Relaxed structures from a DFT study of Ag at the coincidence interface of Ru(0001) with β-Si3N4(0001)

They can include metastable forms and reference structures, such as a clean host or a free molecule. Learned potentials proposed many of the starting structures, and made any amorphous part.

A periodic cell (AgRu96), relaxed in r2SCAN:
97
Lattice="10.8164 0 0 -5.4082 9.3673 0 0 0 12.787" pbc="T T T"
Ru 5.508 1.302 1.138
Ru 8.209 1.299 1.125
Ru -1.275 3.639 1.139
Ru 6.885 3.631 1.127
Ru -2.599 5.982 1.115
Ru 0.104 6.001 1.132
Ru 2.808 5.974 1.134
Ru 5.514 6.006 1.136
Ru -1.23 8.304 1.126
Ru 1.455 8.324 1.121
Ru 4.164 8.323 1.114
Ru 0.089 1.319 1.187
Ru -3.967 8.302 1.177
Ru 2.822 1.052 1.338
Ru 1.241 3.756 1.302
Ru 4.374 3.777 1.317
Ru 6.872 5.208 3.248
Ru 1.413 0.499 3.311
Ru 4.2 0.495 3.313
Ru 6.864 0.516 3.261
Ru 9.556 0.517 3.258
Ru 0.064 2.849 3.312
Ru 5.548 2.842 3.307
Ru 2.808 2.863 3.252
Ru 8.212 2.856 3.257
Ru -1.258 5.209 3.253
Ru 1.453 5.239 3.306
Ru 4.156 5.249 3.314
Ru -2.597 7.531 3.26
Ru 0.106 7.541 3.257
Ru 2.808 7.548 3.256
Ru 5.505 7.541 3.263
Ru 0.077 1.291 5.372
Ru 2.806 1.302 5.389
Ru 5.534 1.291 5.373
Ru 8.212 1.292 5.379
Ru 1.46 3.636 5.389
Ru 4.156 3.636 5.389
Ru -1.273 3.655 5.382
Ru 6.882 3.654 5.38
Ru -2.601 5.979 5.383
Ru 0.084 5.991 5.381
Ru 2.802 6.003 5.376
Ru 5.53 5.991 5.381
Ru -3.955 8.3 5.38
Ru -1.248 8.294 5.38
Ru 1.459 8.324 5.379
Ru 4.152 8.327 5.378
Ru 1.385 0.49 7.429
Ru 4.225 0.485 7.427
Ru 0.054 2.836 7.439
Ru 5.563 2.828 7.439
Ru 1.457 5.25 7.445
Ru 4.152 5.264 7.435
Ru 6.861 0.516 7.504
Ru 9.558 0.518 7.503
Ru 8.212 2.85 7.495
Ru 2.809 2.858 7.545
Ru -1.258 5.21 7.513
Ru 6.871 5.206 7.517
Ru -2.596 7.529 7.508
Ru 0.111 7.538 7.493
Ru 2.809 7.543 7.511
Ru 5.501 7.538 7.487
Ru 2.823 0.864 9.383
Ru 1.139 3.814 9.444
Ru 4.488 3.842 9.421
Ru 0.09 1.322 9.583
Ru 5.501 1.304 9.641
Ru 8.21 1.302 9.643
Ru -1.309 3.621 9.641
Ru -2.598 5.979 9.646
Ru 2.808 5.965 9.646
Ru -4.015 8.267 9.602
Ru 1.449 8.317 9.646
Ru 6.921 3.61 9.652
Ru 0.104 6.034 9.652
Ru 5.516 6.045 9.651
Ru -1.176 8.266 9.664
Ru 4.172 8.315 9.654
Ru 2.835 2.79 10.499
Ag 1.459 0.533 11.777
Ru 4.2 0.501 11.783
Ru 6.857 0.527 11.783
Ru 9.534 0.517 11.781
Ru 0.06 2.905 11.78
Ru 5.51 2.866 11.783
Ru 8.221 2.857 11.79
Ru -1.252 5.202 11.781
Ru 1.455 5.186 11.786
Ru 4.177 5.215 11.782
Ru 6.859 5.203 11.78
Ru -2.582 7.513 11.78
Ru 0.111 7.53 11.795
Ru 2.808 7.535 11.784
Ru 5.495 7.502 11.793
Ru 2.829 2.844 12.663

A periodic cell (AgN96Ru149Si72), relaxed in r2SCAN with the first 67 atoms held:
318
Lattice="13.5215 0 0 -6.7608 11.71 0 0 0 24.551" pbc="T T T"
Ru 2.24 0.791 0.638
Ru 4.955 5.45 0.638
Ru -3.128 5.488 0.618
Ru -0.438 5.472 0.638
Ru 6.314 7.772 0.618
Ru -3.189 10.163 0.618
Ru 4.944 0.763 0.735
Ru -0.457 0.888 0.662
Ru -1.814 3.144 0.735
Ru 6.22 3.066 0.662
Ru 9.002 3.11 0.68
Ru 7.588 5.405 0.707
Ru -1.715 7.775 0.707
Ru 0.995 7.759 0.662
Ru 3.627 7.806 0.735
Ru -0.434 10.147 0.68
Ru -5.877 10.243 0.707
Ru 4.95 10.166 0.68
Ru 7.614 0.785 0.839
Ru 10.392 0.82 0.839
Ru 3.578 3.05 0.823
Ru 0.849 3.183 0.823
Ru 2.329 5.48 0.823
Ru -4.508 7.808 0.788
Ru 2.273 10.108 0.839
N 11.282 1.07 21.818
N 2.063 1.39 21.819
N 6.953 1.432 21.818
N 4.525 4.998 21.819
N 0.169 5.326 21.819
N 8.827 5.316 21.804
N -2.257 8.893 21.804
N 2.044 9.211 21.818
N 6.948 9.215 21.804
Si 9.543 3.704 21.879
Si -1.563 5.524 21.944
Si 5.563 6.399 21.944
Si 5.194 9.401 21.879
Si -1.219 10.318 21.879
Si -4.003 11.5 21.944
N 4.497 0.027 22.009
Si 5.221 1.648 21.953
Si -1.186 2.462 21.953
N -2.228 3.9 22.009
Si 2.723 7.603 21.953
N 4.488 7.787 22.009
N 9.013 0.001 23.216
Si 10.805 0.17 23.215
Si 7.971 1.469 23.215
N 8.974 2.833 23.203
N 2.252 3.904 23.213
Si 8.375 6.158 23.232
N -4.508 7.808 23.184
Si -2.761 8.08 23.232
Si 7.904 9.185 23.232
Si 1.502 10.075 23.215
N -0.181 10.261 23.203
N 4.724 10.329 23.203
Si 1.597 2.174 23.281
Si 4.079 4.202 23.281
Si 1.082 5.337 23.281
N -0.166 2.264 23.372
N 4.882 2.631 23.372
N -2.109 6.414 23.38
N 6.606 6.427 23.38
N 2.041 6.818 23.372
N -4.501 10.583 23.38
Ru 10.341 3.922 2.738
Ru 4.985 8.603 2.737
Ru -1.804 10.902 2.738
Ru 0.917 1.541 2.776
Ru 3.593 1.507 2.804
Ru 6.289 1.57 2.787
Ru 11.735 1.579 2.788
Ru -0.494 3.944 2.803
Ru 2.253 3.905 2.826
Ru 4.969 3.929 2.777
Ru 7.65 3.891 2.762
Ru -1.823 6.234 2.848
Ru 0.876 6.245 2.777
Ru 9.012 6.204 2.757
Ru 3.661 6.264 2.804
Ru 6.31 6.27 2.846
Ru -3.117 8.608 2.757
Ru -0.431 8.588 2.763
Ru 2.259 8.568 2.786
Ru 7.626 8.614 2.756
Ru -4.487 10.921 2.847
Ru 6.301 10.949 2.763
Ru 8.995 1.584 2.862
Ru 0.895 10.903 2.861
Ru 3.634 10.941 2.861
Ru 2.249 0.781 4.927
Ru 4.96 0.771 4.934
Ru 7.646 0.78 4.93
Ru 10.369 0.796 4.93
Ru 13.067 0.784 4.924
Ru 0.887 3.117 4.924
Ru 3.617 3.117 4.926
Ru 6.31 3.122 4.924
Ru 9.015 3.144 4.919
Ru 11.706 3.124 4.935
Ru -0.452 5.47 4.927
Ru 2.252 5.48 4.925
Ru 4.961 5.464 4.929
Ru 7.665 5.459 4.907
Ru 10.355 5.455 4.92
Ru -4.509 7.808 4.905
Ru -1.801 7.816 4.905
Ru 0.901 7.808 4.923
Ru 3.61 7.818 4.933
Ru 6.304 7.821 4.918
Ru -3.143 10.147 4.918
Ru -0.471 10.143 4.92
Ru 2.262 10.138 4.93
Ru 4.973 10.137 4.92
Ru 7.651 10.15 4.907
Ru 9.019 6.266 7.047
Ru -3.17 8.585 7.046
Ru 7.676 8.579 7.047
Ru 0.898 1.567 7.083
Ru 3.612 1.581 7.088
Ru 6.317 1.584 7.092
Ru 9.021 1.567 7.083
Ru 11.736 1.551 7.093
Ru -0.44 3.894 7.088
Ru 2.255 3.907 7.072
Ru 4.958 3.899 7.082
Ru 7.671 3.904 7.063
Ru 10.375 3.891 7.069
Ru 3.59 6.246 7.085
Ru 6.318 6.245 7.087
Ru -1.801 6.256 7.085
Ru 0.908 6.251 7.083
Ru -0.452 8.599 7.062
Ru 2.235 8.586 7.091
Ru 4.944 8.592 7.07
Ru -4.512 10.93 7.086
Ru -1.793 10.945 7.07
Ru 0.897 10.936 7.079
Ru 3.606 10.927 7.082
Ru 6.305 10.928 7.06
Ru 10.347 5.47 9.146
Ru 6.322 7.823 9.146
Ru -3.148 10.133 9.146
Ru 13.088 0.746 9.237
Ru 2.244 0.811 9.161
Ru 4.975 0.85 9.205
Ru 7.669 0.795 9.213
Ru 10.373 0.772 9.212
Ru -1.754 3.078 9.207
Ru 0.931 3.108 9.233
Ru 9.019 3.119 9.207
Ru 3.607 3.159 9.233
Ru 6.333 3.159 9.236
Ru 4.938 5.446 9.161
Ru -0.424 5.462 9.162
Ru 2.223 5.451 9.23
Ru 7.723 5.458 9.157
Ru -4.508 7.809 9.24
Ru 0.862 7.815 9.235
Ru 3.539 7.79 9.204
Ru -1.825 7.866 9.155
Ru 7.622 10.103 9.156
Ru -0.449 10.157 9.206
Ru 2.239 10.151 9.212
Ru 4.952 10.152 9.207
Ru -1.852 6.276 11.112
Ru 6.362 6.279 11.112
Ru -4.506 10.877 11.111
Ru 10.511 3.91 11.222
Ru 4.889 8.465 11.223
Ru -1.875 11.051 11.223
Ru 11.726 1.422 11.284
Ru 9.039 1.508 11.266
Ru 3.603 1.608 11.328
Ru 6.43 1.643 11.283
Ru -0.405 3.896 11.329
Ru 7.652 4.012 11.329
Ru 3.566 6.224 11.325
Ru 9.036 6.184 11.309
Ru -0.536 8.534 11.322
Ru -3.107 8.641 11.311
Ru 7.595 8.603 11.311
Ru 2.131 8.655 11.284
Ru 3.548 10.942 11.263
Ru 6.408 10.888 11.326
Ru 0.936 10.979 11.263
Ru 0.96 1.476 11.357
Ru 5.008 3.998 11.357
Ru 0.8 6.247 11.355
Ag 2.255 3.906 11.708
N 2.069 1.377 13.239
N 4.536 5.008 13.239
N 0.156 5.326 13.237
N 8.664 5.291 13.229
N -2.16 8.766 13.232
N 7.01 9.367 13.231
N 11.311 1.208 13.32
N 6.82 1.388 13.319
Si 5.11 1.554 13.328
Si -1.211 2.606 13.327
Si 9.375 3.731 13.305
Si -1.575 5.592 13.288
Si 5.628 6.375 13.287
Si 2.86 7.553 13.328
N 2.152 9.118 13.321
Si 5.303 9.532 13.306
Si -1.16 10.158 13.307
Si -4.055 11.456 13.288
N 11.144 3.978 13.35
N 4.631 7.876 13.35
N -2.256 11.569 13.351
N 2.253 3.904 14.538
N 9.014 0.001 14.552
Si 10.765 0.254 14.626
Si 7.919 1.392 14.626
Si 1.561 2.291 14.632
Si 3.997 4.111 14.632
Si 1.202 5.31 14.631
Si 8.277 6.208 14.644
N 9.013 7.807 14.584
Si -2.757 7.97 14.645
Si 7.997 9.244 14.644
Si 1.596 10.067 14.626
N -0.182 2.526 14.728
N 4.665 2.485 14.728
N 8.935 2.833 14.703
N -2.051 6.389 14.75
N 6.556 6.389 14.75
N 2.275 6.702 14.728
N -0.161 10.226 14.703
N 4.745 10.363 14.703
N -4.508 10.645 14.75
N 4.517 0 16.113
N 11.268 1.056 16.113
N 2.019 1.429 16.106
N 6.973 1.425 16.113
Si 5.221 1.62 16.145
Si -1.21 2.476 16.145
Si 9.496 3.713 16.116
N 11.261 3.895 16.113
N 4.513 4.94 16.106
N 0.226 5.344 16.105
N 8.779 5.329 16.093
Si -1.537 5.51 16.147
Si 5.538 6.383 16.147
Si 2.747 7.617 16.145
N 4.502 7.817 16.113
N -2.245 8.844 16.094
N 2.04 9.231 16.114
N 6.984 9.249 16.094
Si 5.226 9.437 16.116
Si -1.203 10.272 16.117
Si -4.004 11.53 16.148
N 9.013 0.001 17.53
Si 10.771 0.195 17.538
Si 7.967 1.426 17.538
Si 1.537 2.288 17.544
N 2.253 3.904 17.527
Si 4.01 4.092 17.544
Si 1.211 5.332 17.543
Si 8.296 6.192 17.53
N -4.508 7.808 17.521
Si -2.75 7.994 17.531
Si 7.973 9.237 17.531
Si 1.542 10.092 17.538
N -0.222 2.461 17.582
N 4.74 2.483 17.583
N 8.995 2.867 17.553
N -2.018 6.381 17.581
N 6.533 6.364 17.581
N 2.24 6.769 17.583
N -0.22 10.262 17.553
N 4.744 10.294 17.553
N -4.518 10.678 17.581
N 4.504 0.003 19.03
N 11.286 1.036 18.981
N 2.016 1.423 18.986
N 6.981 1.451 18.981
Si 5.22 1.62 19.028
Si -1.21 2.477 19.027
Si 9.512 3.715 18.989
N -2.252 3.905 19.03
N 4.52 4.94 18.986
N 8.775 5.325 18.968
N 0.222 5.35 18.986
Si -1.539 5.52 19.024
Si 5.548 6.38 19.024
Si 2.747 7.616 19.027
N 4.506 7.805 19.03
N -2.24 8.842 18.969
N 2.013 9.225 18.981
N 6.983 9.255 18.968
Si 5.22 9.422 18.989
Si -1.213 10.286 18.989
Si -4.012 11.523 19.024
N 9.013 0.001 20.44
Si 10.776 0.181 20.408
Si 7.976 1.437 20.408
Si 1.538 2.287 20.42
N 9.017 2.867 20.419
N 2.252 3.905 20.444
Si 4.011 4.094 20.42
Si 1.209 5.332 20.42
Si 8.296 6.195 20.398
N -4.508 7.808 20.418
Si -2.753 7.993 20.398
Si 7.975 9.235 20.398
Si 1.528 10.094 20.408
N -0.231 10.281 20.42
N 4.732 10.274 20.419
N -0.217 2.463 20.471
N 4.736 2.486 20.471
N -2.031 6.382 20.468
N 6.54 6.375 20.468
N 2.239 6.764 20.471
N -4.513 10.666 20.468

A periodic cell (AgN96Ru149Si72), relaxed in r2SCAN with the first 67 atoms held:
318
Lattice="13.5215 0 0 -6.7608 11.71 0 0 0 24.551" pbc="T T T"
Ru 2.24 0.791 0.638
Ru 4.955 5.45 0.638
Ru -3.128 5.488 0.618
Ru -0.438 5.472 0.638
Ru 6.314 7.772 0.618
Ru -3.189 10.163 0.618
Ru 4.944 0.763 0.735
Ru -0.457 0.888 0.662
Ru -1.814 3.144 0.735
Ru 6.22 3.066 0.662
Ru 9.002 3.11 0.68
Ru 7.588 5.405 0.707
Ru -1.715 7.775 0.707
Ru 0.995 7.759 0.662
Ru 3.627 7.806 0.735
Ru -0.434 10.147 0.68
Ru -5.877 10.243 0.707
Ru 4.95 10.166 0.68
Ru 7.614 0.785 0.839
Ru 10.392 0.82 0.839
Ru 3.578 3.05 0.823
Ru 0.849 3.183 0.823
Ru 2.329 5.48 0.823
Ru -4.508 7.808 0.788
Ru 2.273 10.108 0.839
N 11.282 1.07 21.818
N 2.063 1.39 21.819
N 6.953 1.432 21.818
N 4.525 4.998 21.819
N 0.169 5.326 21.819
N 8.827 5.316 21.804
N -2.257 8.893 21.804
N 2.044 9.211 21.818
N 6.948 9.215 21.804
Si 9.543 3.704 21.879
Si -1.563 5.524 21.944
Si 5.563 6.399 21.944
Si 5.194 9.401 21.879
Si -1.219 10.318 21.879
Si -4.003 11.5 21.944
N 4.497 0.027 22.009
Si 5.221 1.648 21.953
Si -1.186 2.462 21.953
N -2.228 3.9 22.009
Si 2.723 7.603 21.953
N 4.488 7.787 22.009
N 9.013 0.001 23.216
Si 10.805 0.17 23.215
Si 7.971 1.469 23.215
N 8.974 2.833 23.203
N 2.252 3.904 23.213
Si 8.375 6.158 23.232
N -4.508 7.808 23.184
Si -2.761 8.08 23.232
Si 7.904 9.185 23.232
Si 1.502 10.075 23.215
N -0.181 10.261 23.203
N 4.724 10.329 23.203
Si 1.597 2.174 23.281
Si 4.079 4.202 23.281
Si 1.082 5.337 23.281
N -0.166 2.264 23.372
N 4.882 2.631 23.372
N -2.109 6.414 23.38
N 6.606 6.427 23.38
N 2.041 6.818 23.372
N -4.501 10.583 23.38
Ru 10.34 3.922 2.736
Ru 4.984 8.603 2.735
Ru -1.804 10.902 2.736
Ru 0.913 1.542 2.781
Ru 3.595 1.511 2.807
Ru 6.292 1.57 2.789
Ru 11.738 1.581 2.785
Ru -0.493 3.94 2.808
Ru 2.253 3.906 2.82
Ru 4.967 3.927 2.78
Ru 7.65 3.891 2.762
Ru -1.827 6.237 2.843
Ru 0.879 6.247 2.781
Ru 9.011 6.204 2.756
Ru 3.655 6.269 2.81
Ru 6.311 6.273 2.843
Ru -3.117 8.61 2.757
Ru -0.432 8.589 2.763
Ru 2.259 8.567 2.784
Ru 7.624 8.615 2.757
Ru -4.489 10.918 2.845
Ru 6.3 10.95 2.76
Ru 8.993 1.584 2.861
Ru 0.894 10.905 2.861
Ru 3.632 10.941 2.872
Ru 2.247 0.779 4.911
Ru 4.959 0.776 4.934
Ru 7.644 0.782 4.945
Ru 10.368 0.797 4.932
Ru 13.064 0.785 4.94
Ru 0.885 3.118 4.926
Ru 3.615 3.117 4.928
Ru 6.307 3.122 4.926
Ru 9.013 3.147 4.922
Ru 11.706 3.126 4.934
Ru -0.455 5.472 4.907
Ru 2.251 5.482 4.929
Ru 4.959 5.467 4.911
Ru 7.665 5.46 4.904
Ru 10.354 5.457 4.92
Ru -1.802 7.819 4.903
Ru 0.901 7.807 4.927
Ru 3.606 7.82 4.95
Ru 6.301 7.82 4.921
Ru 9.01 7.811 4.903
Ru -3.145 10.148 4.921
Ru -0.473 10.144 4.925
Ru 2.26 10.137 4.933
Ru 4.971 10.136 4.923
Ru 7.649 10.152 4.906
Ru 2.253 3.909 7.044
Ru 9.016 6.267 7.04
Ru -3.174 8.589 7.041
Ru 0.896 1.571 7.1
Ru 3.606 1.586 7.094
Ru 6.313 1.586 7.098
Ru 9.017 1.571 7.08
Ru 11.735 1.56 7.084
Ru -0.436 3.894 7.093
Ru 4.95 3.905 7.088
Ru 7.668 3.907 7.065
Ru 10.371 3.895 7.075
Ru 0.907 6.248 7.091
Ru 3.585 6.247 7.102
Ru 6.313 6.244 7.08
Ru -1.802 6.258 7.077
Ru -0.456 8.601 7.07
Ru 2.234 8.582 7.087
Ru 4.941 8.594 7.072
Ru 7.674 8.581 7.053
Ru -4.517 10.931 7.084
Ru -1.796 10.948 7.072
Ru 0.893 10.937 7.08
Ru 3.601 10.929 7.1
Ru 6.302 10.93 7.063
Ru 10.347 5.48 9.146
Ru 6.322 7.814 9.144
Ru -1.836 7.868 9.148
Ru 2.248 0.808 9.162
Ru 7.67 0.793 9.21
Ru 10.373 0.769 9.175
Ru 4.956 0.857 9.208
Ru -1.748 3.095 9.207
Ru 9.017 3.122 9.202
Ru 6.322 3.164 9.242
Ru -0.429 5.459 9.159
Ru 4.937 5.454 9.164
Ru 7.72 5.462 9.15
Ru -4.51 7.811 9.232
Ru 0.852 7.803 9.243
Ru 3.53 7.796 9.227
Ru -3.152 10.14 9.152
Ru 7.618 10.104 9.16
Ru -0.447 10.158 9.208
Ru 2.245 10.154 9.192
Ru 4.943 10.162 9.187
Ru 13.078 0.748 9.257
Ru 0.9 3.095 9.264
Ru 3.633 3.142 9.267
Ru 2.219 5.486 9.27
Ru -1.842 6.284 11.11
Ru 6.358 6.271 11.112
Ru -4.518 10.882 11.111
Ru 9.021 1.577 11.25
Ru 10.496 3.922 11.217
Ru 4.923 8.443 11.229
Ru -1.852 11.04 11.216
Ru 11.724 1.458 11.285
Ru 6.425 1.642 11.286
Ru 2.253 3.904 11.261
Ru 7.712 3.977 11.307
Ru 9.032 6.194 11.309
Ru -3.12 8.639 11.307
Ru -0.563 8.564 11.327
Ru 2.098 8.645 11.29
Ru 7.6 8.592 11.308
Ru 6.422 10.871 11.343
Ru 0.869 10.983 11.261
Ru 0.977 1.506 11.359
Ru 3.565 1.661 11.39
Ru -0.356 3.873 11.382
Ru 4.97 3.985 11.357
Ru 0.822 6.229 11.359
Ru 3.543 6.162 11.382
Ag 3.614 10.872 11.606
N 2.107 1.387 13.225
N 4.513 5.021 13.223
N 0.158 5.296 13.22
N 8.681 5.286 13.231
N -2.151 8.768 13.226
N 7.019 9.365 13.228
N 11.324 1.227 13.333
N 6.816 1.378 13.32
Si 5.106 1.547 13.332
Si -1.199 2.617 13.339
Si 9.386 3.721 13.312
Si -1.576 5.594 13.281
Si 5.633 6.374 13.285
Si 2.86 7.545 13.329
N 2.119 9.088 13.333
Si 5.314 9.514 13.324
Si -1.15 10.163 13.315
Si -4.044 11.446 13.284
N 11.15 3.983 13.356
N 4.634 7.871 13.361
N -2.251 11.562 13.361
N 2.258 3.902 14.521
N 2.26 11.704 14.537
Si 10.775 0.257 14.627
Si 7.922 1.386 14.621
Si 1.576 2.293 14.623
Si 3.993 4.113 14.621
Si 1.206 5.299 14.62
Si 8.286 6.203 14.641
N -4.502 7.804 14.583
Si -2.749 7.971 14.641
Si 8.004 9.241 14.646
Si 1.595 10.058 14.63
N -0.166 2.522 14.733
N 4.671 2.49 14.727
N 8.939 2.827 14.709
N -2.037 6.393 14.746
N 6.561 6.378 14.746
N 2.277 6.691 14.729
N -0.158 10.228 14.714
N 4.752 10.361 14.71
N -4.508 10.647 14.749
N 4.52 0.002 16.115
N 11.273 1.055 16.117
N 2.026 1.43 16.101
N 6.977 1.422 16.111
Si 5.226 1.622 16.144
Si -1.202 2.473 16.146
Si 9.501 3.709 16.119
N 11.267 3.892 16.111
N 4.515 4.938 16.098
N 0.231 5.338 16.098
N 8.786 5.327 16.094
Si -1.531 5.508 16.144
Si 5.541 6.38 16.145
Si 2.748 7.611 16.144
N 4.504 7.814 16.114
N -2.244 8.845 16.093
N 2.043 9.227 16.117
N 6.988 9.245 16.094
Si 5.228 9.434 16.123
Si -1.201 10.274 16.122
Si -4 11.53 16.147
Si 10.774 0.193 17.54
Si 7.97 1.424 17.538
Si 1.541 2.287 17.54
N 2.256 3.903 17.522
Si 4.013 4.092 17.539
Si 1.213 5.33 17.539
Si 8.299 6.19 17.53
N -4.505 7.806 17.521
Si -2.747 7.992 17.529
Si 7.976 9.235 17.531
Si 1.544 10.09 17.54
N 2.256 11.709 17.527
N -0.217 2.458 17.584
N 4.745 2.484 17.582
N 8.999 2.865 17.555
N -2.013 6.38 17.578
N 6.535 6.361 17.579
N 2.242 6.767 17.583
N -0.218 10.261 17.557
N 4.747 10.292 17.557
N -4.517 10.677 17.58
N 4.506 0.002 19.03
N 11.287 1.035 18.982
N 2.019 1.423 18.985
N 6.983 1.45 18.98
Si 5.222 1.62 19.027
Si -1.207 2.476 19.028
Si 9.514 3.714 18.99
N -2.25 3.904 19.029
N 4.521 4.939 18.983
N 0.224 5.348 18.983
N 8.777 5.325 18.969
Si -1.536 5.519 19.023
Si 5.549 6.378 19.023
Si 2.748 7.615 19.028
N 4.507 7.804 19.03
N -2.238 8.841 18.968
N 2.015 9.224 18.983
N 6.985 9.253 18.969
Si 5.222 9.421 18.991
Si -1.212 10.285 18.991
Si -4.01 11.523 19.024
N 9.014 0.001 20.439
Si 10.777 0.181 20.408
Si 7.976 1.437 20.408
Si 1.539 2.287 20.419
N 9.018 2.866 20.42
N 2.253 3.904 20.442
Si 4.012 4.094 20.418
Si 1.209 5.332 20.419
Si 8.297 6.195 20.397
N -4.507 7.807 20.418
Si -2.752 7.993 20.397
Si 7.976 9.234 20.398
Si 1.528 10.094 20.409
N -0.231 10.281 20.421
N 4.733 10.274 20.42
N -0.216 2.463 20.471
N 4.737 2.486 20.47
N -2.029 6.382 20.466
N 6.54 6.374 20.467
N 2.24 6.763 20.471
N -4.512 10.666 20.467
